Relaxed structures from a DFT study of these cases:
- imidazole adsorbed on amorphous Al2O3 with 7.2 OH per nm²
- the reaction OH* + imidazole → N2C3H3* + H2O on amorphous Al2O3 with 7.2 OH per nm²
- the reaction imidazole → N2C3H3* + H* (by N-H scission) on amorphous Al2O3 with 7.2 OH per nm²

They can include metastable forms and reference structures, such as a clean host or a free molecule. Learned potentials proposed many of the starting structures, and made any amorphous part.

A slab (Al36C3H18N2O61), relaxed in r2SCAN+rVV10 with the first 52 atoms held:
120
Lattice="10.3634 0 0 -0.0736 10.699 0 0 0 30" pbc="T T F"
H 0.559 4.656 6
H 9.607 0.713 6.198
H 5.632 10.403 6.731
O 0.467 5.129 6.828
O 9.748 10.666 6.761
H 9.216 6.821 7.071
O 5.081 10.394 7.52
H 5.85 3.325 7.611
H 1.074 0.032 7.696
O 8.667 6.339 7.703
O 9.895 2.857 7.856
O 7.309 9.059 7.923
O 7.394 1.112 8.008
O 5.21 2.731 8.013
O 2.407 3.369 8.13
Al 9.449 4.684 8.081
Al 1.776 5.05 8.104
O 2.843 6.349 8.106
Al 8.641 10.293 8.097
O 1.708 0.529 8.281
Al 1.059 2.227 8.485
Al 5.694 1.061 8.626
O 7.882 4.029 8.639
O 9.609 8.793 8.656
Al 8.473 2.212 8.85
Al 5.698 9.097 8.78
Al 8.071 7.672 8.858
O 3.776 9.044 9.201
Al 3.864 3.176 9.336
O 0.419 4.942 9.326
O 9.387 0.712 9.424
Al 3.141 7.388 9.432
O 4.031 1.361 9.509
O 6.329 7.542 9.528
Al 2.936 10.63 9.5
O 5.972 10.427 9.972
Al 6.879 4.149 10.114
O 0.801 2.328 10.245
O 5.134 4.168 10.174
Al 10.305 8.272 10.16
O 1.593 7.613 10.329
O 9.011 7.104 10.36
O 7.605 2.534 10.503
O 2.728 4.054 10.619
Al 0.226 0.58 10.739
O 4.096 6.629 10.674
Al 0.954 4.024 10.782
O 1.936 10.629 10.955
O 7.274 5.504 11.122
Al 5.875 6.843 11.183
O 9.971 9.604 11.252
Al 4.009 4.947 11.604
Al 5.899 10.12 11.643
Al 8.885 5.94 11.719
O 10.042 4.542 11.951
Al 8.033 1.821 12.084
Al 1.995 7.266 12.079
O 9.753 1.321 12.22
O 6.378 8.446 12.201
O 4.395 10.534 12.499
O 6.886 0.573 12.577
O 2.475 5.643 12.559
O 5.235 5.967 12.61
O 0.275 7.43 12.658
Al 2.558 10.392 12.686
O 4.527 3.549 12.752
Al 10.098 9.127 12.897
O 2.755 8.528 13.059
O 7.693 3.125 13.202
O 2.316 1.427 13.337
O 8.602 5.952 13.53
O 0.891 10.222 13.53
Al 0.411 1.203 13.718
Al 3.508 2.59 13.834
Al 6.04 3.345 13.751
Al 9.581 4.37 13.819
Al 7.069 8.47 13.885
Al 5.358 0.233 14.03
O 8.816 8.654 13.969
Al 2.258 5.338 14.298
Al 5.147 6.118 14.311
O 0.261 2.915 14.366
Al 9.959 7.016 14.428
O 5.099 1.912 14.504
O 0.541 5.49 14.522
H 1.201 3.262 14.655
O 2.62 3.726 14.8
O 6.616 9.979 14.78
O 6.027 4.689 14.887
O 3.498 6.541 14.86
O 6.462 7.153 14.861
Al 2.876 8.313 14.925
O 3.885 9.986 14.912
O 9.445 0.893 14.96
O 1.015 8.038 15.162
O 8.639 4.145 15.405
Al 7.585 5.637 15.406
Al 8.049 10.639 15.626
Al 9.172 2.507 15.857
O 8.954 6.809 15.937
H 3.88 10.111 15.873
H 0.76 8.48 15.979
O 7.607 1.552 16.342
H 8.69 7.647 16.364
H 6.74 1.894 16.562
O 3.136 8.52 16.697
O 8.478 9.447 16.824
H 5.42 7.208 17.229
H 2.754 7.829 17.24
N 6.919 5.67 17.29
O 10.039 2.51 17.354
H 0.448 3.07 17.426
H 8.935 9.766 17.604
C 5.981 6.463 17.776
H 8.17 4.169 18.182
C 7.378 4.889 18.327
N 5.817 6.212 19.089
C 6.693 5.218 19.459
H 5.166 6.689 19.688
H 6.75 4.848 20.467

A slab (Al36C3H18N2O61), relaxed in r2SCAN+rVV10 with the first 52 atoms held:
120
Lattice="10.3634 0 0 -0.0736 10.699 0 0 0 30" pbc="T T F"
H 0.559 4.656 6
H 9.607 0.713 6.198
H 5.632 10.403 6.731
O 0.467 5.129 6.828
O 9.748 10.666 6.761
H 9.216 6.821 7.071
O 5.081 10.394 7.52
H 5.85 3.325 7.611
H 1.074 0.032 7.696
O 8.667 6.339 7.703
O 9.895 2.857 7.856
O 7.309 9.059 7.923
O 7.394 1.112 8.008
O 5.21 2.731 8.013
O 2.407 3.369 8.13
Al 9.449 4.684 8.081
Al 1.776 5.05 8.104
O 2.843 6.349 8.106
Al 8.641 10.293 8.097
O 1.708 0.529 8.281
Al 1.059 2.227 8.485
Al 5.694 1.061 8.626
O 7.882 4.029 8.639
O 9.609 8.793 8.656
Al 8.473 2.212 8.85
Al 5.698 9.097 8.78
Al 8.071 7.672 8.858
O 3.776 9.044 9.201
Al 3.864 3.176 9.336
O 0.419 4.942 9.326
O 9.387 0.712 9.424
Al 3.141 7.388 9.432
O 4.031 1.361 9.509
O 6.329 7.542 9.528
Al 2.936 10.63 9.5
O 5.972 10.427 9.972
Al 6.879 4.149 10.114
O 0.801 2.328 10.245
O 5.134 4.168 10.174
Al 10.305 8.272 10.16
O 1.593 7.613 10.329
O 9.011 7.104 10.36
O 7.605 2.534 10.503
O 2.728 4.054 10.619
Al 0.226 0.58 10.739
O 4.096 6.629 10.674
Al 0.954 4.024 10.782
O 1.936 10.629 10.955
O 7.274 5.504 11.122
Al 5.875 6.843 11.183
O 9.971 9.604 11.252
Al 4.009 4.947 11.604
Al 5.898 10.117 11.643
Al 8.886 5.941 11.719
O 10.043 4.54 11.951
Al 8.032 1.818 12.083
Al 1.995 7.265 12.078
O 9.754 1.322 12.221
O 6.373 8.444 12.205
O 4.395 10.538 12.497
O 6.887 0.568 12.578
O 2.479 5.644 12.564
O 5.235 5.968 12.615
O 4.524 3.546 12.75
O 0.273 7.425 12.65
Al 2.56 10.392 12.683
Al 10.101 9.123 12.896
O 2.753 8.53 13.054
O 7.687 3.122 13.197
O 2.319 1.427 13.341
O 8.602 5.949 13.527
O 0.894 10.222 13.524
Al 0.418 1.201 13.716
Al 6.037 3.353 13.744
Al 3.511 2.59 13.838
Al 9.589 4.371 13.814
Al 7.068 8.467 13.889
Al 5.364 0.232 14.028
O 8.815 8.648 13.96
Al 2.26 5.344 14.304
Al 5.146 6.125 14.319
O 0.266 2.913 14.369
Al 9.954 7.014 14.424
O 5.107 1.914 14.507
O 0.541 5.488 14.52
H 1.205 3.263 14.654
O 2.623 3.73 14.802
O 6.624 9.98 14.782
O 6.024 4.69 14.888
O 3.497 6.552 14.869
O 6.468 7.15 14.871
Al 2.864 8.321 14.921
O 3.903 9.977 14.909
O 9.459 0.888 14.967
O 1.003 8.034 15.139
O 8.642 4.14 15.389
Al 7.587 5.632 15.402
Al 8.055 10.638 15.628
Al 9.166 2.503 15.84
O 8.953 6.807 15.935
H 3.916 10.071 15.875
H 0.787 8.42 15.995
O 7.597 1.557 16.337
H 6.705 1.902 16.406
H 8.686 7.649 16.356
O 3.048 8.575 16.691
O 8.493 9.446 16.819
N 7.001 5.547 17.31
H 2.815 7.837 17.255
O 9.989 2.546 17.369
H 0.468 3 17.41
H 5.425 7.004 17.415
H 9.035 9.735 17.554
C 6.013 6.268 17.941
H 8.38 4.074 18.045
C 7.555 4.758 18.213
C 5.969 5.899 19.252
N 6.949 4.944 19.402
H 5.349 6.22 20.07
H 7.183 4.455 20.248

A slab (Al36C3H18N2O61), relaxed in r2SCAN+rVV10 with the first 52 atoms held:
120
Lattice="10.3634 0 0 -0.0736 10.699 0 0 0 30" pbc="T T F"
H 0.559 4.656 6
H 9.607 0.713 6.198
H 5.632 10.403 6.731
O 0.467 5.129 6.828
O 9.748 10.666 6.761
H 9.216 6.821 7.071
O 5.081 10.394 7.52
H 5.85 3.325 7.611
H 1.074 0.032 7.696
O 8.667 6.339 7.703
O 9.895 2.857 7.856
O 7.309 9.059 7.923
O 7.394 1.112 8.008
O 5.21 2.731 8.013
O 2.407 3.369 8.13
Al 9.449 4.684 8.081
Al 1.776 5.05 8.104
O 2.843 6.349 8.106
Al 8.641 10.293 8.097
O 1.708 0.529 8.281
Al 1.059 2.227 8.485
Al 5.694 1.061 8.626
O 7.882 4.029 8.639
O 9.609 8.793 8.656
Al 8.473 2.212 8.85
Al 5.698 9.097 8.78
Al 8.071 7.672 8.858
O 3.776 9.044 9.201
Al 3.864 3.176 9.336
O 0.419 4.942 9.326
O 9.387 0.712 9.424
Al 3.141 7.388 9.432
O 4.031 1.361 9.509
O 6.329 7.542 9.528
Al 2.936 10.63 9.5
O 5.972 10.427 9.972
Al 6.879 4.149 10.114
O 0.801 2.328 10.245
O 5.134 4.168 10.174
Al 10.305 8.272 10.16
O 1.593 7.613 10.329
O 9.011 7.104 10.36
O 7.605 2.534 10.503
O 2.728 4.054 10.619
Al 0.226 0.58 10.739
O 4.096 6.629 10.674
Al 0.954 4.024 10.782
O 1.936 10.629 10.955
O 7.274 5.504 11.122
Al 5.875 6.843 11.183
O 9.971 9.604 11.252
Al 4.009 4.947 11.604
Al 5.893 10.12 11.643
Al 8.892 5.935 11.701
O 10.048 4.546 11.946
Al 8.018 1.816 12.086
Al 1.985 7.265 12.083
O 9.742 1.319 12.215
O 6.374 8.448 12.199
O 4.39 10.52 12.503
O 6.897 0.552 12.57
O 2.473 5.646 12.564
O 5.235 5.97 12.619
O 0.261 7.414 12.658
Al 2.552 10.386 12.692
O 4.517 3.57 12.76
Al 10.088 9.117 12.896
O 2.732 8.524 13.07
O 7.647 3.126 13.184
O 2.31 1.416 13.33
O 8.603 5.915 13.515
O 0.875 10.216 13.532
Al 0.396 1.194 13.714
Al 3.494 2.587 13.817
Al 6.016 3.33 13.772
Al 9.652 4.347 13.803
Al 7.062 8.512 13.884
O 8.813 8.603 13.961
Al 5.329 0.221 14.052
O 0.299 2.913 14.293
Al 2.258 5.348 14.304
Al 5.127 6.139 14.321
O 5.073 1.906 14.467
O 0.538 5.5 14.528
Al 9.952 7.028 14.456
H 1.216 3.247 14.635
O 2.638 3.74 14.796
O 6.485 7.143 14.811
O 6.619 10.005 14.793
O 6.041 4.709 14.918
O 3.489 6.553 14.878
Al 2.846 8.325 14.945
O 3.858 9.978 14.917
O 9.431 0.916 14.969
Al 7.638 5.622 15.1
O 0.976 8.034 15.171
O 8.652 4.128 15.363
Al 8.025 10.688 15.695
Al 9.158 2.502 15.89
O 8.851 6.734 15.947
H 3.856 10.166 15.875
H 0.827 8.328 16.078
H 8.564 7.586 16.338
O 7.646 1.571 16.451
O 2.992 8.527 16.717
O 8.467 9.4 16.783
H 6.794 1.809 16.932
H 4.293 3.698 16.969
O 0.013 2.556 17.146
H 2.078 2.413 17.2
H 3.003 7.724 17.237
C 4.201 2.674 17.29
N 3.01 2.039 17.388
N 5.204 1.86 17.565
H 8.807 9.628 17.649
C 3.263 0.74 17.746
C 4.627 0.643 17.848
H 10.271 3.244 17.805
H 2.485 0.01 17.874
H 5.142 10.475 18.104

A slab (Al36C3H18N2O61), relaxed in r2SCAN+rVV10 with the first 52 atoms held:
120
Lattice="10.3634 0 0 -0.0736 10.699 0 0 0 30" pbc="T T F"
H 0.559 4.656 6
H 9.607 0.713 6.198
H 5.632 10.403 6.731
O 0.467 5.129 6.828
O 9.748 10.666 6.761
H 9.216 6.821 7.071
O 5.081 10.394 7.52
H 5.85 3.325 7.611
H 1.074 0.032 7.696
O 8.667 6.339 7.703
O 9.895 2.857 7.856
O 7.309 9.059 7.923
O 7.394 1.112 8.008
O 5.21 2.731 8.013
O 2.407 3.369 8.13
Al 9.449 4.684 8.081
Al 1.776 5.05 8.104
O 2.843 6.349 8.106
Al 8.641 10.293 8.097
O 1.708 0.529 8.281
Al 1.059 2.227 8.485
Al 5.694 1.061 8.626
O 7.882 4.029 8.639
O 9.609 8.793 8.656
Al 8.473 2.212 8.85
Al 5.698 9.097 8.78
Al 8.071 7.672 8.858
O 3.776 9.044 9.201
Al 3.864 3.176 9.336
O 0.419 4.942 9.326
O 9.387 0.712 9.424
Al 3.141 7.388 9.432
O 4.031 1.361 9.509
O 6.329 7.542 9.528
Al 2.936 10.63 9.5
O 5.972 10.427 9.972
Al 6.879 4.149 10.114
O 0.801 2.328 10.245
O 5.134 4.168 10.174
Al 10.305 8.272 10.16
O 1.593 7.613 10.329
O 9.011 7.104 10.36
O 7.605 2.534 10.503
O 2.728 4.054 10.619
Al 0.226 0.58 10.739
O 4.096 6.629 10.674
Al 0.954 4.024 10.782
O 1.936 10.629 10.955
O 7.274 5.504 11.122
Al 5.875 6.843 11.183
O 9.971 9.604 11.252
Al 4.009 4.947 11.604
Al 5.891 10.113 11.637
Al 8.892 5.935 11.699
O 10.053 4.552 11.947
Al 8.015 1.817 12.088
Al 1.987 7.268 12.083
O 9.739 1.319 12.214
O 6.38 8.447 12.195
O 4.392 10.52 12.494
O 6.884 0.551 12.576
O 2.481 5.653 12.572
O 5.233 5.977 12.624
O 0.264 7.418 12.655
Al 2.556 10.398 12.686
O 4.515 3.571 12.768
Al 10.097 9.122 12.897
O 2.729 8.534 13.068
O 7.636 3.124 13.181
O 2.325 1.418 13.34
O 8.609 5.921 13.512
O 0.879 10.227 13.532
Al 0.402 1.209 13.716
Al 3.501 2.591 13.845
Al 6.014 3.335 13.779
Al 9.674 4.356 13.807
Al 7.068 8.508 13.88
Al 5.37 0.236 14.019
O 8.819 8.607 13.958
O 0.324 2.93 14.274
Al 2.269 5.356 14.313
Al 5.126 6.146 14.327
Al 9.949 7.034 14.449
O 5.084 1.904 14.476
O 0.549 5.517 14.535
H 1.236 3.253 14.636
O 2.654 3.756 14.81
O 6.488 7.147 14.813
O 6.632 9.997 14.789
O 6.043 4.717 14.919
O 3.488 6.583 14.891
Al 2.838 8.342 14.937
O 3.901 9.95 14.907
O 9.435 0.932 14.959
Al 7.64 5.623 15.096
O 0.966 8.053 15.164
O 8.659 4.133 15.349
Al 8.04 10.687 15.676
Al 9.121 2.505 15.906
O 8.854 6.735 15.944
H 3.931 10.165 15.851
H 0.758 8.442 16.022
H 8.57 7.584 16.342
O 7.623 1.559 16.41
O 2.933 8.564 16.739
O 8.496 9.414 16.781
H 6.809 1.753 16.978
O 10.253 2.534 17.212
H 2.792 7.757 17.236
H 4.228 3.46 17.268
H 2.033 1.787 17.403
C 3.09 1.59 17.529
C 4.189 2.405 17.48
H 0.092 3.381 17.608
H 8.915 9.666 17.605
N 5.331 1.671 17.693
H 3.017 10.132 17.717
N 3.582 0.332 17.788
C 4.93 0.426 17.867
H 5.493 10.269 18.031

A slab (Al36C3H18N2O61), relaxed in r2SCAN+rVV10 with the first 52 atoms held:
120
Lattice="10.3634 0 0 -0.0736 10.699 0 0 0 30" pbc="T T F"
H 0.559 4.656 6
H 9.607 0.713 6.198
H 5.632 10.403 6.731
O 0.467 5.129 6.828
O 9.748 10.666 6.761
H 9.216 6.821 7.071
O 5.081 10.394 7.52
H 5.85 3.325 7.611
H 1.074 0.032 7.696
O 8.667 6.339 7.703
O 9.895 2.857 7.856
O 7.309 9.059 7.923
O 7.394 1.112 8.008
O 5.21 2.731 8.013
O 2.407 3.369 8.13
Al 9.449 4.684 8.081
Al 1.776 5.05 8.104
O 2.843 6.349 8.106
Al 8.641 10.293 8.097
O 1.708 0.529 8.281
Al 1.059 2.227 8.485
Al 5.694 1.061 8.626
O 7.882 4.029 8.639
O 9.609 8.793 8.656
Al 8.473 2.212 8.85
Al 5.698 9.097 8.78
Al 8.071 7.672 8.858
O 3.776 9.044 9.201
Al 3.864 3.176 9.336
O 0.419 4.942 9.326
O 9.387 0.712 9.424
Al 3.141 7.388 9.432
O 4.031 1.361 9.509
O 6.329 7.542 9.528
Al 2.936 10.63 9.5
O 5.972 10.427 9.972
Al 6.879 4.149 10.114
O 0.801 2.328 10.245
O 5.134 4.168 10.174
Al 10.305 8.272 10.16
O 1.593 7.613 10.329
O 9.011 7.104 10.36
O 7.605 2.534 10.503
O 2.728 4.054 10.619
Al 0.226 0.58 10.739
O 4.096 6.629 10.674
Al 0.954 4.024 10.782
O 1.936 10.629 10.955
O 7.274 5.504 11.122
Al 5.875 6.843 11.183
O 9.971 9.604 11.252
Al 4.009 4.947 11.604
Al 5.885 10.118 11.644
Al 8.889 5.942 11.714
O 10.053 4.553 11.953
Al 8.019 1.81 12.084
Al 1.986 7.263 12.083
O 9.745 1.317 12.216
O 6.379 8.451 12.205
O 4.385 10.521 12.515
O 6.885 0.553 12.575
O 2.475 5.641 12.561
O 5.228 5.974 12.609
O 0.262 7.413 12.652
Al 2.547 10.387 12.692
O 4.513 3.556 12.755
Al 10.093 9.114 12.894
O 2.727 8.525 13.08
O 7.65 3.115 13.178
O 2.313 1.412 13.344
O 8.61 5.93 13.531
O 0.87 10.217 13.545
Al 0.388 1.2 13.723
Al 3.501 2.58 13.829
Al 6.022 3.327 13.757
Al 9.66 4.367 13.808
Al 7.074 8.515 13.892
O 8.825 8.609 13.97
Al 5.348 0.226 14.051
O 0.309 2.922 14.311
Al 2.275 5.336 14.298
Al 5.144 6.146 14.306
O 5.077 1.906 14.494
O 0.562 5.519 14.538
Al 9.952 7.031 14.46
H 1.234 3.243 14.644
O 2.653 3.734 14.817
O 6.482 7.16 14.825
O 6.634 10.012 14.803
O 6.057 4.717 14.853
O 3.494 6.55 14.866
O 3.911 9.942 14.939
O 9.408 0.93 14.96
Al 2.849 8.312 14.959
Al 7.628 5.621 15.18
O 0.969 8.062 15.201
O 8.671 4.14 15.344
Al 8.085 0.02 15.709
H 0.64 8.71 15.836
Al 9.165 2.524 15.891
H 3.912 10.05 15.906
O 8.878 6.752 15.957
O 7.626 1.616 16.428
H 8.604 7.602 16.355
O 3.116 8.49 16.726
O 8.51 9.449 16.799
H 6.928 2.071 16.95
H 4.005 3.723 17.197
O 10.181 2.549 17.279
H 4.294 6.254 17.309
H 2.471 8.121 17.328
H 0.425 3.276 17.412
C 4.925 4.227 17.452
N 5.02 5.577 17.516
N 6.089 3.649 17.666
H 8.85 9.707 17.658
C 6.336 5.888 17.761
C 6.981 4.679 17.864
H 6.663 6.906 17.891
H 8.022 4.492 18.08

A slab (Al36C3H18N2O61), relaxed in r2SCAN+rVV10 with the first 52 atoms held:
120
Lattice="10.3634 0 0 -0.0736 10.699 0 0 0 30" pbc="T T F"
H 0.559 4.656 6
H 9.607 0.713 6.198
H 5.632 10.403 6.731
O 0.467 5.129 6.828
O 9.748 10.666 6.761
H 9.216 6.821 7.071
O 5.081 10.394 7.52
H 5.85 3.325 7.611
H 1.074 0.032 7.696
O 8.667 6.339 7.703
O 9.895 2.857 7.856
O 7.309 9.059 7.923
O 7.394 1.112 8.008
O 5.21 2.731 8.013
O 2.407 3.369 8.13
Al 9.449 4.684 8.081
Al 1.776 5.05 8.104
O 2.843 6.349 8.106
Al 8.641 10.293 8.097
O 1.708 0.529 8.281
Al 1.059 2.227 8.485
Al 5.694 1.061 8.626
O 7.882 4.029 8.639
O 9.609 8.793 8.656
Al 8.473 2.212 8.85
Al 5.698 9.097 8.78
Al 8.071 7.672 8.858
O 3.776 9.044 9.201
Al 3.864 3.176 9.336
O 0.419 4.942 9.326
O 9.387 0.712 9.424
Al 3.141 7.388 9.432
O 4.031 1.361 9.509
O 6.329 7.542 9.528
Al 2.936 10.63 9.5
O 5.972 10.427 9.972
Al 6.879 4.149 10.114
O 0.801 2.328 10.245
O 5.134 4.168 10.174
Al 10.305 8.272 10.16
O 1.593 7.613 10.329
O 9.011 7.104 10.36
O 7.605 2.534 10.503
O 2.728 4.054 10.619
Al 0.226 0.58 10.739
O 4.096 6.629 10.674
Al 0.954 4.024 10.782
O 1.936 10.629 10.955
O 7.274 5.504 11.122
Al 5.875 6.843 11.183
O 9.971 9.604 11.252
Al 4.009 4.947 11.604
Al 5.888 10.117 11.641
Al 8.887 5.93 11.724
O 10.061 4.551 11.955
Al 8.02 1.821 12.089
Al 2.003 7.279 12.076
O 9.731 1.3 12.219
O 6.372 8.448 12.203
O 4.386 10.547 12.501
O 6.866 0.57 12.584
O 2.484 5.651 12.56
O 5.238 5.971 12.611
O 0.298 7.449 12.668
Al 2.551 10.398 12.682
O 4.509 3.583 12.785
Al 10.106 9.145 12.9
O 2.772 8.531 13.063
O 7.656 3.119 13.196
O 2.309 1.44 13.316
O 8.627 5.951 13.531
O 0.903 10.24 13.521
Al 0.386 1.227 13.732
Al 3.525 2.549 13.791
Al 6.04 3.353 13.783
Al 9.634 4.364 13.85
Al 7.083 8.479 13.884
Al 5.383 0.236 14.022
O 8.827 8.646 13.96
Al 2.257 5.389 14.287
Al 5.171 6.13 14.312
O 0.184 2.893 14.372
Al 9.963 7.032 14.422
O 5.08 1.912 14.5
O 0.563 5.511 14.542
H 1.617 3.343 14.822
O 2.58 3.705 14.79
O 6.628 9.979 14.782
O 6.02 4.698 14.912
O 3.516 6.531 14.87
O 6.482 7.159 14.86
Al 2.891 8.328 14.926
O 3.91 9.983 14.92
O 9.506 0.809 15.033
O 1.039 8.046 15.16
O 8.649 4.173 15.421
Al 7.609 5.644 15.415
Al 8.036 10.658 15.66
Al 9.258 2.528 15.789
O 8.97 6.84 15.939
H 3.947 10.087 15.883
H 0.831 8.348 16.05
O 7.603 1.61 16.229
H 8.673 7.677 16.348
H 6.803 1.962 16.617
O 3.144 8.511 16.704
O 8.35 9.453 16.886
H 2.838 7.774 17.234
O 10.064 2.64 17.328
N 6.969 5.684 17.305
H 5.445 7.196 17.278
H 0.225 1.907 17.645
H 8.909 9.699 17.623
C 6.035 6.466 17.815
H 8.298 4.233 18.166
C 7.491 4.933 18.334
N 5.931 6.236 19.138
C 6.845 5.268 19.487
H 5.296 6.71 19.756
H 6.953 4.919 20.498

A slab (Al36C3H16N2O60), relaxed in r2SCAN+rVV10 with the first 52 atoms held:
117
Lattice="10.3634 0 0 -0.0736 10.699 0 0 0 30" pbc="T T F"
H 0.559 4.656 6
H 9.607 0.713 6.198
H 5.632 10.403 6.731
O 0.467 5.129 6.828
O 9.748 10.666 6.761
H 9.216 6.821 7.071
O 5.081 10.394 7.52
H 5.85 3.325 7.611
H 1.074 0.032 7.696
O 8.667 6.339 7.703
O 9.895 2.857 7.856
O 7.309 9.059 7.923
O 7.394 1.112 8.008
O 5.21 2.731 8.013
O 2.407 3.369 8.13
Al 9.449 4.684 8.081
Al 1.776 5.05 8.104
O 2.843 6.349 8.106
Al 8.641 10.293 8.097
O 1.708 0.529 8.281
Al 1.059 2.227 8.485
Al 5.694 1.061 8.626
O 7.882 4.029 8.639
O 9.609 8.793 8.656
Al 8.473 2.212 8.85
Al 5.698 9.097 8.78
Al 8.071 7.672 8.858
O 3.776 9.044 9.201
Al 3.864 3.176 9.336
O 0.419 4.942 9.326
O 9.387 0.712 9.424
Al 3.141 7.388 9.432
O 4.031 1.361 9.509
O 6.329 7.542 9.528
Al 2.936 10.63 9.5
O 5.972 10.427 9.972
Al 6.879 4.149 10.114
O 0.801 2.328 10.245
O 5.134 4.168 10.174
Al 10.305 8.272 10.16
O 1.593 7.613 10.329
O 9.011 7.104 10.36
O 7.605 2.534 10.503
O 2.728 4.054 10.619
Al 0.226 0.58 10.739
O 4.096 6.629 10.674
Al 0.954 4.024 10.782
O 1.936 10.629 10.955
O 7.274 5.504 11.122
Al 5.875 6.843 11.183
O 9.971 9.604 11.252
Al 4.009 4.947 11.604
Al 5.885 10.099 11.637
Al 8.884 5.914 11.702
O 10.058 4.544 11.936
Al 8.037 1.837 12.091
Al 2.007 7.189 12.069
O 9.744 1.295 12.208
O 6.4 8.459 12.2
O 6.882 0.567 12.569
O 5.277 5.966 12.602
O 4.425 10.544 12.581
O 2.555 5.654 12.72
O 0.324 7.465 12.689
Al 2.566 10.436 12.654
O 4.55 3.575 12.755
O 2.778 8.568 12.88
Al 10.13 9.157 12.893
O 7.619 3.118 13.179
O 2.32 1.443 13.27
O 8.63 5.941 13.496
O 0.938 10.216 13.564
Al 0.384 1.214 13.738
Al 3.527 2.568 13.749
Al 6.031 3.387 13.805
Al 9.737 4.342 13.826
Al 7.129 8.528 13.881
Al 5.563 0.358 13.953
O 8.877 8.63 13.968
Al 5.22 6.203 14.292
O 0.227 2.871 14.369
Al 9.993 7.054 14.428
O 5.079 1.936 14.494
O 0.546 5.53 14.47
Al 2.865 8.343 14.628
Al 2.285 5.467 14.686
H 1.692 3.328 14.837
O 2.638 3.689 14.773
O 3.654 6.76 14.843
O 6.576 7.171 14.806
O 6.639 10.001 14.792
O 9.399 0.821 14.908
O 6.068 4.761 14.922
Al 7.705 5.644 15.108
O 3.723 9.829 15.08
O 1.211 7.955 15.281
O 8.678 4.159 15.357
Al 8.047 10.669 15.734
Al 9.265 2.499 15.788
O 8.927 6.78 15.924
H 3.565 10.212 15.948
H 1.323 7.402 16.09
O 7.582 1.614 16.272
H 8.635 7.618 16.346
N 2.111 5.636 16.643
H 0.075 5.029 16.884
O 8.383 9.402 16.86
H 7.144 1.847 17.092
O 10.099 2.259 17.261
C 1.054 5.104 17.33
H 4.147 5.917 17.305
C 3.158 5.566 17.55
H 8.993 9.578 17.579
H 0.201 2.903 17.801
N 1.342 4.709 18.555
C 2.677 4.998 18.7
H 3.203 4.789 19.619

A slab (Al36H14O61), relaxed in r2SCAN+rVV10 with the first 52 atoms held:
111
Lattice="10.3634 0 0 -0.0736 10.699 0 0 0 30" pbc="T T F"
H 0.559 4.656 6
H 9.607 0.713 6.199
H 5.632 10.403 6.731
O 0.467 5.129 6.829
O 9.748 10.666 6.761
H 9.216 6.821 7.071
O 5.081 10.394 7.52
H 5.85 3.325 7.611
H 1.074 0.032 7.696
O 8.667 6.339 7.703
O 9.895 2.857 7.856
O 7.309 9.059 7.923
O 7.394 1.112 8.008
O 5.21 2.731 8.013
O 2.407 3.369 8.13
Al 9.449 4.684 8.081
Al 1.776 5.05 8.104
O 2.843 6.349 8.106
Al 8.641 10.293 8.097
O 1.708 0.529 8.281
Al 1.059 2.227 8.485
Al 5.694 1.061 8.626
O 7.882 4.029 8.639
O 9.609 8.793 8.656
Al 8.473 2.212 8.85
Al 5.698 9.097 8.78
Al 8.071 7.672 8.858
O 3.776 9.044 9.201
Al 3.864 3.176 9.336
O 0.419 4.942 9.326
O 9.387 0.712 9.424
Al 3.141 7.388 9.432
O 4.031 1.361 9.509
O 6.329 7.542 9.528
Al 2.936 10.63 9.5
O 5.972 10.427 9.972
Al 6.879 4.149 10.114
O 0.801 2.328 10.245
O 5.134 4.168 10.174
Al 10.305 8.272 10.16
O 1.593 7.613 10.329
O 9.011 7.104 10.36
O 7.605 2.534 10.503
O 2.728 4.054 10.619
Al 0.226 0.58 10.739
O 4.096 6.629 10.674
Al 0.954 4.024 10.781
O 1.936 10.629 10.955
O 7.274 5.504 11.122
Al 5.875 6.843 11.183
O 9.971 9.604 11.252
Al 4.009 4.947 11.604
Al 5.887 10.122 11.642
Al 8.892 5.934 11.701
O 10.055 4.546 11.953
Al 8.015 1.818 12.089
Al 1.988 7.267 12.083
O 9.744 1.33 12.209
O 6.371 8.449 12.192
O 4.388 10.535 12.5
O 6.889 0.552 12.577
O 2.476 5.649 12.569
O 5.234 5.971 12.621
O 0.265 7.42 12.662
Al 2.553 10.396 12.689
O 4.511 3.57 12.771
Al 10.095 9.122 12.898
O 2.733 8.533 13.064
O 7.629 3.125 13.178
O 2.307 1.428 13.323
O 8.611 5.926 13.511
O 0.877 10.226 13.532
Al 0.397 1.206 13.709
Al 3.492 2.588 13.833
Al 6.01 3.336 13.781
Al 9.672 4.36 13.809
Al 7.061 8.506 13.873
Al 5.344 0.234 14.044
O 8.813 8.619 13.962
O 0.303 2.915 14.341
Al 2.266 5.354 14.312
Al 5.127 6.142 14.326
O 5.071 1.913 14.497
O 0.547 5.512 14.534
Al 9.955 7.037 14.46
H 1.248 3.251 14.655
O 2.621 3.737 14.801
O 6.488 7.145 14.806
O 6.619 9.992 14.789
O 9.396 0.923 14.917
O 6.044 4.716 14.918
O 3.489 6.569 14.88
Al 2.843 8.336 14.935
O 3.882 9.991 14.904
Al 7.641 5.626 15.095
O 0.976 8.044 15.172
O 8.653 4.132 15.341
Al 8.048 10.649 15.653
Al 9.175 2.51 15.864
O 8.853 6.737 15.941
H 3.884 10.069 15.875
H 0.811 8.403 16.053
H 8.571 7.582 16.349
O 7.622 1.554 16.376
O 3.002 8.625 16.689
O 8.505 9.411 16.783
H 7.007 1.77 17.076
O 10.134 2.467 17.285
H 2.997 7.888 17.298
H 0.374 3.177 17.495
H 8.964 9.665 17.585
